Relaxed point defects in ZnSb2 (P43212)

Each is one defect in a periodic cell, named by the atoms that it adds and removes. Nearby atoms may have rearranged, and its site needn't be the most stable one. Unless it was free, the lattice is the bulk crystal's, which may come from another functional.

Zn in place of one Sb atom (Sb63Zn33, charge -2, atomic moments summing to 0.5 μB), relaxed in r2SCAN:
96
Lattice="11.8987 0 0 0 11.8987 0 0 0 21.1309" pbc="T T T"
Sb 1.963 4.991 1.035
Sb 7.901 5.026 1.016
Sb 1.962 10.927 1.034
Sb 7.902 10.936 1.038
Zn 3.86 0.897 1.137
Zn 9.811 0.898 1.118
Zn 3.863 6.862 1.141
Zn 9.813 6.877 1.129
Sb 2.896 2.88 2.64
Sb 8.83 2.894 2.587
Sb 8.836 8.831 2.65
Sb 5.847 0.133 2.687
Sb 11.79 0.11 2.662
Sb 5.849 6.095 2.696
Sb 11.793 6.071 2.671
Sb 2.926 8.843 2.659
Zn 0.884 2.078 4.154
Zn 6.906 2.077 4.179
Zn 0.918 8.027 4.16
Zn 6.832 8.088 4.214
Sb 4.974 3.941 4.286
Sb 10.884 3.939 4.257
Sb 10.914 9.888 4.287
Sb 4.953 9.982 4.401
Sb 1.959 1.034 6.313
Sb 7.9 0.96 6.305
Sb 2.033 6.99 6.319
Sb 7.973 6.965 6.319
Zn 3.875 5.065 6.425
Zn 9.822 5.058 6.417
Zn 9.794 11.047 6.385
Zn 3.953 11.203 6.611
Zn 5.987 0.098 7.881
Sb 11.749 0.109 7.914
Sb 8.997 3.038 7.893
Sb 3.045 3.072 7.943
Sb 5.843 6.054 7.93
Sb 11.778 6.094 7.893
Sb 9.039 9.031 7.953
Sb 3.136 9.056 7.982
Zn 5.005 1.88 9.24
Zn 10.943 2.098 9.448
Zn 10.991 8.067 9.443
Sb 6.855 10.045 9.421
Sb 6.845 3.905 9.515
Sb 0.918 4.003 9.519
Zn 5.134 8.058 9.506
Sb 0.974 9.95 9.542
Sb 4.026 0.936 11.533
Sb 9.924 0.924 11.588
Zn 8.033 4.995 11.606
Sb 3.992 6.882 11.585
Sb 9.943 6.885 11.572
Zn 8.017 10.908 11.596
Zn 2.087 5.008 11.659
Zn 2.106 11 11.674
Sb 3.064 3.03 13.16
Sb 9.008 3.053 13.177
Sb 0.117 5.821 13.22
Sb 6.08 5.813 13.21
Sb 3.06 9.003 13.179
Sb 9.016 9.003 13.172
Sb 0.117 11.781 13.227
Sb 6.083 11.76 13.197
Zn 5.048 3.863 14.687
Zn 10.998 3.87 14.707
Zn 5.058 9.82 14.693
Zn 11.003 9.816 14.699
Sb 0.998 2.01 14.841
Sb 6.944 1.991 14.825
Sb 1.001 7.948 14.837
Sb 6.955 7.943 14.826
Sb 3.927 4.925 16.84
Sb 3.937 10.882 16.846
Sb 9.88 10.884 16.847
Sb 9.878 4.935 16.855
Zn 2.073 0.889 16.972
Zn 8.019 0.892 16.969
Zn 2.071 6.836 16.974
Zn 8.017 6.841 16.973
Sb 2.866 2.877 18.517
Sb 8.813 2.88 18.514
Sb 0.105 5.829 18.466
Sb 6.05 5.824 18.455
Sb 2.867 8.83 18.511
Sb 8.81 8.834 18.512
Sb 0.109 11.778 18.454
Sb 6.057 11.78 18.464
Zn 0.898 3.86 20.029
Zn 6.845 3.862 20.025
Zn 0.899 9.812 20.023
Zn 6.843 9.808 20.031
Sb 4.984 1.947 20.115
Sb 10.934 1.945 20.104
Sb 4.981 7.893 20.11
Sb 10.932 7.906 20.104

Sb in place of one Zn atom (Sb65Zn31, charge +1), relaxed in r2SCAN:
96
Lattice="11.8987 0 0 0 11.8987 0 0 0 21.1309" pbc="T T T"
Sb 7.819 5.03 0.946
Sb 1.854 4.995 1.03
Zn 9.714 6.915 1.008
Sb 2.005 10.863 0.956
Sb 7.881 10.952 1.017
Zn 3.879 0.826 1.072
Zn 9.719 0.991 1.055
Zn 3.815 6.807 1.094
Sb 11.755 0.034 2.503
Sb 2.888 2.85 2.586
Sb 8.717 2.93 2.559
Sb 11.726 6.259 2.565
Sb 2.881 8.79 2.624
Sb 8.821 8.841 2.612
Sb 5.823 0.108 2.681
Sb 5.785 6.033 2.666
Sb 10.632 4.258 4.14
Zn 6.848 7.981 4.138
Zn 6.814 2.066 4.166
Zn 0.893 8.075 4.181
Sb 4.97 9.836 4.238
Sb 4.913 3.92 4.315
Sb 10.884 9.91 4.275
Sb 0.776 2.036 4.391
Sb 8.006 1.039 6.288
Sb 2 6.937 6.294
Sb 7.931 7.011 6.326
Zn 3.865 5.058 6.448
Zn 9.759 5.134 6.45
Zn 9.882 11.068 6.424
Sb 2.355 0.771 6.54
Zn 4.142 10.745 6.531
Sb 11.885 0.103 7.916
Sb 9.068 3.085 7.939
Sb 11.778 6.048 7.9
Sb 5.834 6.068 7.937
Sb 9.068 9.057 7.948
Sb 5.943 0.096 7.95
Sb 3.139 3.068 8.017
Sb 3.106 8.897 8.029
Zn 11.024 2.081 9.45
Zn 5.119 2.084 9.5
Sb 6.955 4.001 9.545
Zn 5.114 8.025 9.538
Zn 11.007 8.033 9.458
Sb 0.974 3.991 9.551
Sb 0.984 9.915 9.567
Sb 6.98 9.934 9.599
Sb 4.028 0.948 11.602
Sb 9.967 0.964 11.592
Sb 4.014 6.901 11.632
Sb 9.954 6.915 11.597
Zn 2.096 5.053 11.69
Zn 8.055 5.056 11.689
Zn 2.114 10.998 11.69
Zn 8.082 11 11.721
Sb 3.083 3.075 13.174
Sb 9.028 3.079 13.182
Sb 0.121 5.846 13.241
Sb 3.08 9.031 13.2
Sb 9.038 9.024 13.201
Sb 0.132 11.791 13.234
Sb 6.085 5.834 13.254
Sb 6.087 11.779 13.25
Zn 5.064 3.872 14.715
Zn 11.013 3.875 14.713
Zn 5.064 9.828 14.729
Zn 11.019 9.833 14.719
Sb 1.023 2.024 14.828
Sb 6.964 2.023 14.833
Sb 1.013 7.976 14.84
Sb 6.966 7.973 14.836
Sb 3.903 4.925 16.836
Sb 9.867 4.94 16.842
Sb 9.865 10.908 16.832
Sb 3.925 10.889 16.86
Zn 2.066 0.892 16.967
Zn 8.005 0.897 16.969
Zn 2.058 6.826 16.958
Zn 8.013 6.842 16.959
Sb 0.088 5.843 18.446
Sb 6.028 5.844 18.421
Sb 0.089 11.793 18.438
Sb 2.843 2.883 18.507
Sb 8.787 2.893 18.491
Sb 2.869 8.811 18.489
Sb 8.786 8.851 18.466
Sb 6.044 11.784 18.465
Zn 0.889 9.797 19.945
Zn 0.871 3.865 19.993
Zn 6.801 3.873 19.959
Sb 10.901 7.931 20.044
Zn 6.836 9.803 20.01
Sb 4.964 1.964 20.092
Sb 10.915 1.967 20.065
Sb 4.974 7.888 20.105

Sb in place of one Zn atom (Sb65Zn31, charge +3), relaxed in r2SCAN:
96
Lattice="11.8987 0 0 0 11.8987 0 0 0 21.1309" pbc="T T T"
Zn 3.928 0.795 1.026
Zn 9.705 0.967 0.99
Sb 1.903 5.007 0.961
Sb 7.897 4.993 0.983
Sb 2.008 10.87 0.965
Sb 7.893 10.925 1.01
Zn 3.859 6.837 1.083
Zn 9.813 6.851 1.068
Sb 3.014 2.899 2.484
Sb 11.708 11.873 2.471
Sb 8.766 2.861 2.587
Sb 5.832 6.037 2.648
Sb 11.805 6.115 2.645
Sb 2.889 8.789 2.622
Sb 8.872 8.817 2.605
Sb 5.847 0.096 2.675
Zn 6.896 7.971 4.123
Sb 0.881 2.026 4.174
Zn 6.82 2.05 4.187
Sb 10.718 4.081 4.246
Zn 0.912 8.038 4.185
Sb 4.995 9.82 4.227
Sb 4.959 3.946 4.319
Sb 10.898 9.873 4.312
Sb 7.979 1.023 6.304
Sb 2.011 6.967 6.308
Sb 7.973 6.961 6.294
Zn 3.88 5.1 6.43
Zn 4.068 10.836 6.43
Zn 9.821 11.019 6.427
Sb 2.17 0.89 6.523
Zn 9.814 5.078 6.591
Sb 5.865 0.14 7.929
Sb 5.845 6.076 7.909
Sb 11.813 6.089 7.948
Sb 11.757 0.135 7.95
Sb 9.017 3.043 8.01
Sb 3.085 3.125 8.002
Sb 3.064 8.994 7.988
Sb 9.042 9.018 7.952
Zn 5.055 2.096 9.517
Zn 10.999 2.11 9.528
Zn 5.061 8.041 9.492
Zn 10.994 8.059 9.497
Sb 6.926 9.947 9.547
Sb 0.953 4.015 9.59
Sb 6.896 4.015 9.569
Sb 0.951 9.964 9.572
Sb 3.986 0.96 11.619
Sb 9.943 0.957 11.627
Sb 4 6.911 11.61
Sb 9.943 6.91 11.608
Zn 2.098 5.065 11.722
Zn 8.038 5.057 11.707
Zn 2.089 11.009 11.705
Zn 8.038 11.005 11.694
Sb 3.069 3.089 13.198
Sb 9.017 3.088 13.194
Sb 3.069 9.039 13.188
Sb 9.017 9.037 13.185
Sb 6.061 11.796 13.245
Sb 0.111 5.848 13.25
Sb 6.063 5.845 13.251
Sb 0.115 11.792 13.253
Zn 5.057 3.878 14.724
Zn 11.008 3.876 14.718
Zn 5.056 9.831 14.721
Zn 11.006 9.826 14.718
Sb 1.01 2.026 14.839
Sb 6.956 2.026 14.834
Sb 1.012 7.979 14.834
Sb 6.958 7.981 14.828
Sb 9.867 4.95 16.836
Sb 9.866 10.889 16.847
Sb 3.924 4.948 16.853
Sb 3.927 10.893 16.863
Zn 2.072 0.893 16.962
Zn 8.017 0.894 16.956
Zn 2.07 6.846 16.959
Zn 8.016 6.847 16.954
Sb 0.095 5.848 18.429
Sb 6.055 5.845 18.445
Sb 0.098 11.787 18.436
Sb 2.854 2.889 18.493
Sb 8.8 2.892 18.475
Sb 2.871 8.829 18.506
Sb 8.799 8.834 18.491
Sb 6.056 11.789 18.455
Sb 10.927 1.969 20.048
Zn 0.871 3.861 19.952
Zn 6.847 3.868 19.975
Zn 0.863 9.793 19.952
Zn 6.842 9.808 19.991
Sb 4.985 1.979 20.069
Sb 4.989 7.901 20.097
Sb 10.919 7.9 20.071

Sb in place of one Zn atom (Sb65Zn31, charge -1), relaxed in r2SCAN:
96
Lattice="11.8987 0 0 0 11.8987 0 0 0 21.1309" pbc="T T T"
Sb 1.923 4.988 1.024
Sb 7.861 5.012 0.952
Zn 9.74 6.894 1.007
Sb 2.034 10.875 0.95
Sb 7.916 10.929 1.018
Zn 3.912 0.827 1.074
Zn 9.76 0.961 1.083
Zn 3.849 6.831 1.106
Sb 11.795 0.03 2.521
Sb 11.789 6.278 2.523
Sb 2.909 2.825 2.599
Sb 8.72 2.89 2.58
Sb 5.848 6.089 2.64
Sb 2.869 8.782 2.643
Sb 8.781 8.775 2.614
Sb 5.864 0.119 2.669
Sb 10.59 4.33 4.122
Zn 6.794 2.085 4.192
Zn 6.811 8.025 4.163
Zn 0.874 8.083 4.207
Sb 4.945 9.873 4.247
Sb 0.712 2.123 4.332
Sb 4.931 3.961 4.282
Sb 10.841 9.88 4.263
Sb 7.99 1.031 6.302
Sb 2.004 6.936 6.304
Sb 7.897 7.032 6.346
Zn 3.871 5.058 6.437
Zn 9.863 11.059 6.419
Sb 2.269 0.816 6.515
Zn 9.746 5.179 6.452
Zn 4.074 10.816 6.521
Sb 11.846 0.072 7.943
Sb 9.095 3.095 7.913
Sb 11.78 6.031 7.92
Sb 5.921 0.074 7.976
Sb 3.156 3.068 8.008
Sb 5.82 6.031 7.969
Sb 3.122 8.917 8.02
Sb 9.083 9.056 7.951
Zn 11.023 2.077 9.443
Zn 5.118 2.078 9.499
Zn 5.109 8.018 9.528
Zn 11.008 8.012 9.464
Sb 0.978 3.969 9.553
Sb 6.972 3.962 9.552
Sb 0.985 9.878 9.577
Sb 6.974 9.91 9.603
Sb 4.006 0.946 11.592
Sb 9.947 0.964 11.583
Sb 3.992 6.903 11.618
Sb 9.932 6.906 11.594
Zn 2.089 5.048 11.684
Zn 8.04 5.046 11.692
Zn 2.102 10.987 11.684
Zn 8.072 10.994 11.714
Sb 3.084 3.08 13.179
Sb 9.028 3.081 13.195
Sb 0.11 5.839 13.227
Sb 6.059 5.825 13.24
Sb 3.083 9.033 13.203
Sb 9.043 9.03 13.206
Sb 0.117 11.786 13.218
Sb 6.073 11.769 13.233
Zn 5.068 3.863 14.72
Zn 11.02 3.873 14.718
Zn 5.07 9.821 14.726
Zn 11.037 9.826 14.719
Sb 1.023 2.016 14.826
Sb 6.961 2.009 14.834
Sb 1.019 7.961 14.841
Sb 6.965 7.961 14.825
Sb 3.916 4.917 16.842
Sb 9.872 4.936 16.848
Sb 9.876 10.907 16.827
Sb 3.926 10.881 16.856
Zn 2.071 0.886 16.964
Zn 8.014 0.891 16.969
Zn 2.059 6.797 16.958
Zn 8.017 6.835 16.95
Sb 6.036 5.865 18.432
Sb 0.097 11.806 18.449
Sb 2.845 2.874 18.5
Sb 8.785 2.888 18.489
Sb 0.097 5.842 18.462
Sb 2.85 8.802 18.47
Sb 8.78 8.85 18.453
Sb 6.05 11.793 18.465
Zn 0.89 3.864 20.007
Zn 6.811 3.891 19.968
Sb 10.902 7.943 20.042
Zn 0.895 9.807 19.952
Zn 6.84 9.814 20.011
Sb 4.977 1.977 20.092
Sb 10.915 1.978 20.08
Sb 4.968 7.913 20.101

Sb in place of one Zn atom (Sb65Zn31, charge -3), loosely relaxed in r2SCAN:
96
Lattice="11.8987 0 0 0 11.8987 0 0 0 21.1309" pbc="T T T"
Sb 7.841 5.055 0.918
Sb 2.089 4.826 1.017
Sb 1.937 10.938 0.988
Zn 3.871 6.793 1.118
Zn 9.815 6.852 1.066
Sb 7.99 10.938 1.063
Zn 3.768 0.967 1.226
Zn 9.985 0.874 1.3
Sb 8.754 2.929 2.522
Sb 0.031 6.127 2.472
Sb 2.919 8.821 2.549
Sb 5.855 0.124 2.629
Sb 8.851 8.778 2.634
Sb 5.834 6.03 2.68
Sb 0.053 0.238 2.948
Sb 2.663 2.74 2.905
Zn 6.841 2.071 4.128
Zn 0.944 8.03 4.094
Zn 6.813 8.03 4.133
Sb 10.476 4.387 4.153
Sb 4.944 9.897 4.235
Sb 4.917 3.882 4.26
Sb 10.923 9.851 4.276
Sb 11.034 1.958 5.376
Sb 2.132 1.062 6.06
Sb 8.039 1.018 6.231
Sb 2.031 6.925 6.248
Zn 3.921 5.048 6.411
Sb 7.852 7.092 6.378
Zn 3.889 11.017 6.419
Zn 9.92 10.993 6.442
Zn 9.677 5.243 6.498
Sb 0.072 0.055 7.875
Sb 5.86 0.064 7.882
Sb 3.115 3.026 7.89
Sb 9.108 3.07 7.853
Sb 11.788 6.053 7.864
Sb 3.142 8.971 7.895
Sb 5.819 6.024 7.993
Sb 9.031 9.07 8.014
Zn 5.056 2.046 9.417
Zn 11.042 2.027 9.355
Zn 11.008 8.009 9.441
Sb 0.984 3.964 9.468
Zn 5.051 8.034 9.486
Sb 1.02 9.852 9.538
Sb 6.922 3.924 9.565
Sb 6.882 9.943 9.607
Sb 9.947 0.966 11.546
Sb 4.011 0.916 11.564
Zn 2.083 5.029 11.623
Sb 3.98 6.915 11.609
Sb 9.94 6.887 11.58
Zn 8.028 5.02 11.666
Zn 2.106 10.945 11.666
Zn 8.048 11.002 11.698
Sb 3.072 3.054 13.135
Sb 9.022 3.066 13.194
Sb 0.117 5.816 13.218
Sb 6.068 5.832 13.217
Sb 3.067 9.015 13.231
Sb 9.023 9.014 13.181
Sb 0.113 11.773 13.194
Sb 6.072 11.783 13.251
Zn 5.051 3.869 14.678
Zn 11.014 3.864 14.727
Zn 5.07 9.826 14.742
Zn 11.003 9.826 14.708
Sb 1.02 1.995 14.813
Sb 6.961 7.957 14.833
Sb 6.957 2.018 14.859
Sb 0.984 7.942 14.85
Sb 3.917 4.92 16.811
Sb 9.865 10.901 16.838
Sb 9.891 4.91 16.881
Sb 3.957 10.887 16.883
Zn 2.074 0.876 16.967
Zn 7.992 0.892 17.018
Zn 2.067 6.822 16.976
Zn 8.031 6.823 16.955
Sb 6.049 5.816 18.405
Sb 2.864 2.874 18.485
Sb 0.121 5.82 18.488
Sb 2.897 8.798 18.493
Sb 8.809 8.829 18.477
Sb 0.114 11.768 18.451
Sb 6.044 11.795 18.536
Sb 8.827 2.86 18.561
Zn 0.904 3.832 20.032
Zn 6.79 3.856 19.973
Zn 0.951 9.804 20
Sb 5.008 7.867 20.103
Sb 10.942 7.93 20.07
Zn 6.884 9.803 20.065
Sb 10.956 1.912 20.157
Sb 4.93 1.971 20.165

Sb in place of one Zn atom (Sb65Zn31, charge +2, atomic moments summing to 0.5 μB), relaxed in r2SCAN:
96
Lattice="11.8987 0 0 0 11.8987 0 0 0 21.1309" pbc="T T T"
Zn 3.9 0.821 1.046
Zn 9.705 0.978 1.026
Sb 1.875 5.002 0.994
Sb 7.847 5.024 0.96
Zn 9.75 6.898 1.034
Sb 1.997 10.882 0.968
Sb 7.88 10.942 1.013
Zn 3.828 6.828 1.089
Sb 11.724 0.019 2.502
Sb 2.944 2.874 2.536
Sb 8.718 2.899 2.56
Sb 11.755 6.185 2.596
Sb 2.874 8.795 2.622
Sb 8.84 8.839 2.611
Sb 5.826 0.101 2.677
Sb 5.798 6.038 2.656
Zn 6.869 7.974 4.128
Zn 6.806 2.055 4.176
Sb 10.635 4.185 4.181
Zn 0.896 8.05 4.182
Sb 4.978 9.825 4.227
Sb 0.825 2.051 4.296
Sb 4.931 3.933 4.313
Sb 10.887 9.891 4.299
Sb 7.991 1.032 6.293
Sb 2.016 6.951 6.298
Sb 7.952 6.988 6.308
Zn 3.875 5.07 6.44
Zn 9.843 11.041 6.429
Sb 2.272 0.813 6.549
Zn 9.789 5.111 6.52
Zn 4.127 10.785 6.486
Sb 5.916 0.117 7.946
Sb 11.819 0.109 7.934
Sb 5.845 6.067 7.922
Sb 11.807 6.064 7.918
Sb 3.122 3.089 8.015
Sb 9.053 3.062 7.967
Sb 3.099 8.942 8.013
Sb 9.059 9.031 7.952
Zn 5.105 2.092 9.511
Zn 11.015 2.089 9.485
Zn 5.107 8.029 9.517
Zn 11.006 8.038 9.474
Sb 0.967 3.998 9.567
Sb 6.942 4.007 9.556
Sb 0.974 9.931 9.572
Sb 6.965 9.941 9.578
Sb 4.017 0.952 11.608
Sb 9.964 0.96 11.61
Sb 4.015 6.903 11.62
Sb 9.956 6.911 11.604
Zn 2.103 5.056 11.7
Zn 8.057 5.056 11.699
Zn 2.111 11 11.698
Zn 8.073 11.002 11.712
Sb 3.082 3.08 13.183
Sb 9.027 3.08 13.189
Sb 0.124 5.844 13.244
Sb 3.081 9.031 13.194
Sb 9.033 9.027 13.196
Sb 0.131 11.789 13.245
Sb 6.081 11.783 13.247
Sb 6.081 5.836 13.252
Zn 5.063 3.874 14.719
Zn 11.014 3.875 14.716
Zn 5.063 9.829 14.727
Zn 11.015 9.83 14.721
Sb 1.021 2.025 14.831
Sb 6.963 2.022 14.831
Sb 1.016 7.977 14.834
Sb 6.965 7.975 14.833
Sb 3.908 4.935 16.841
Sb 9.865 4.944 16.839
Sb 9.862 10.899 16.838
Sb 3.922 10.889 16.86
Zn 2.066 0.893 16.964
Zn 8.004 0.893 16.963
Zn 2.061 6.837 16.959
Zn 8.014 6.844 16.958
Sb 0.087 5.848 18.438
Sb 6.034 5.848 18.428
Sb 0.088 11.791 18.436
Sb 2.841 2.888 18.5
Sb 8.789 2.891 18.483
Sb 2.864 8.822 18.499
Sb 8.789 8.844 18.479
Sb 6.044 11.787 18.461
Zn 0.861 3.864 19.973
Zn 6.82 3.877 19.963
Zn 0.874 9.802 19.955
Zn 6.833 9.805 20.001
Sb 4.973 1.977 20.077
Sb 10.914 1.966 20.058
Sb 4.975 7.894 20.101
Sb 10.908 7.921 20.055

Sb in place of one Zn atom (Sb65Zn31, charge -2, atomic moments summing to 0.4 μB), relaxed in r2SCAN:
96
Lattice="11.8987 0 0 0 11.8987 0 0 0 21.1309" pbc="T T T"
Sb 7.848 5.044 0.934
Sb 2.079 4.827 1.016
Sb 1.948 10.935 0.956
Zn 3.872 6.79 1.114
Zn 9.812 6.857 1.065
Sb 7.977 10.938 1.05
Zn 3.779 0.963 1.196
Zn 9.971 0.87 1.28
Sb 8.767 2.925 2.526
Sb 0.017 6.124 2.486
Sb 2.912 8.823 2.534
Sb 5.851 0.124 2.623
Sb 8.853 8.79 2.63
Sb 5.836 6.038 2.679
Sb 0.059 0.209 2.905
Sb 2.716 2.775 2.856
Zn 6.853 2.055 4.134
Zn 0.947 8.032 4.096
Zn 6.829 8.027 4.135
Sb 10.53 4.36 4.163
Sb 4.946 9.89 4.212
Sb 4.944 3.888 4.259
Sb 10.931 9.852 4.268
Sb 11.099 1.91 5.392
Sb 2.042 1.049 6.178
Sb 2.032 6.92 6.243
Sb 7.995 0.974 6.26
Zn 3.933 5.049 6.403
Sb 7.863 7.076 6.367
Zn 3.887 10.99 6.378
Zn 9.914 10.979 6.441
Zn 9.687 5.222 6.484
Sb 9.101 3.054 7.842
Sb 5.812 0.104 7.88
Sb 3.096 3.055 7.913
Sb 11.786 6.06 7.858
Sb 3.121 8.974 7.894
Sb 0.01 0.053 7.966
Sb 5.823 6.033 7.988
Sb 9.026 9.055 8.012
Zn 5.047 2.087 9.442
Zn 11.013 2.067 9.404
Sb 0.967 3.987 9.491
Zn 5.05 8.044 9.476
Zn 11.006 8.002 9.45
Sb 6.933 3.937 9.555
Sb 1.027 9.841 9.561
Sb 6.878 9.97 9.571
Sb 4.009 0.933 11.576
Sb 9.939 0.974 11.573
Zn 2.084 5.049 11.637
Sb 3.986 6.923 11.606
Sb 9.942 6.88 11.586
Zn 8.031 5.016 11.671
Zn 2.119 10.954 11.681
Zn 8.039 11.008 11.683
Sb 3.069 3.069 13.141
Sb 9.02 3.073 13.21
Sb 0.118 5.824 13.231
Sb 6.07 5.836 13.216
Sb 3.072 9.017 13.235
Sb 9.021 9.018 13.163
Sb 0.117 11.777 13.198
Sb 6.073 11.787 13.248
Zn 5.053 3.872 14.682
Zn 11.019 3.866 14.734
Zn 5.078 9.826 14.74
Zn 11.001 9.828 14.701
Sb 1.023 1.998 14.813
Sb 6.972 7.96 14.827
Sb 6.952 2.019 14.862
Sb 0.987 7.95 14.853
Sb 3.921 4.919 16.814
Sb 9.862 10.898 16.832
Sb 9.895 4.912 16.885
Sb 3.956 10.884 16.875
Zn 2.077 0.874 16.962
Zn 7.995 0.893 17.014
Zn 2.069 6.818 16.973
Zn 8.035 6.825 16.955
Sb 6.051 5.817 18.404
Sb 0.113 11.761 18.437
Sb 2.87 2.87 18.484
Sb 0.124 5.814 18.487
Sb 2.905 8.792 18.483
Sb 8.81 8.829 18.482
Sb 6.045 11.789 18.521
Sb 8.83 2.859 18.56
Zn 0.906 3.815 20.025
Zn 6.797 3.856 19.975
Zn 0.954 9.797 19.977
Sb 10.957 1.9 20.145
Sb 4.942 1.965 20.148
Sb 5.005 7.862 20.1
Sb 10.943 7.926 20.068
Zn 6.871 9.801 20.054
